Relaxed surfaces of Sc3As2Te (I4/mmm)

Miller indices refer to the conventional cell with roughly a = 4.0 Å, c = 16.7 Å. A slab's termination, or an adsorbate's site, needn't be the most stable one. Unless it was free, the lattice is the bulk crystal's, which may come from another functional.

A (001) slab with ScTe beyond the crystal's formula (As2Sc4Te2), relaxed in r2SCAN:
8
Lattice="3.9784 0 0 0 3.9784 0 0 0 23.2937" pbc="T T F"
Te 0 0 7.128
Sc 1.989 1.989 7.798
Sc 0 0 10.304
As 1.989 1.989 10.337
As 0 0 12.957
Sc 1.989 1.989 12.99
Sc 0 0 15.495
Te 1.989 1.989 16.166

A (001) slab with Te2 beyond the crystal's formula (As8Sc12Te6), relaxed in r2SCAN:
26
Lattice="3.9784 0 0 0 7.9568 0 0 0 31.6875" pbc="T T F"
Te 0 0.046 7.352
Te 0 3.932 7.352
Sc 1.989 5.968 7.618
Sc 0 0.066 10.232
Sc 0 3.912 10.232
As 1.989 1.989 10.26
As 1.989 5.968 10.27
Sc 1.989 1.989 12.87
Sc 1.989 5.968 12.868
As 0 3.986 13.073
As 0 7.95 13.073
Sc 0 0 15.844
Te 1.989 1.989 15.844
Sc 0 3.978 15.844
Te 1.989 5.968 15.843
As 0 0.007 18.614
As 0 3.971 18.614
Sc 1.989 1.989 18.82
Sc 1.989 5.968 18.817
As 1.989 1.989 21.417
As 1.989 5.968 21.428
Sc 0 4.044 21.455
Sc 0 7.891 21.455
Sc 1.989 1.989 24.07
Te 0 4.024 24.336
Te 0 7.911 24.336
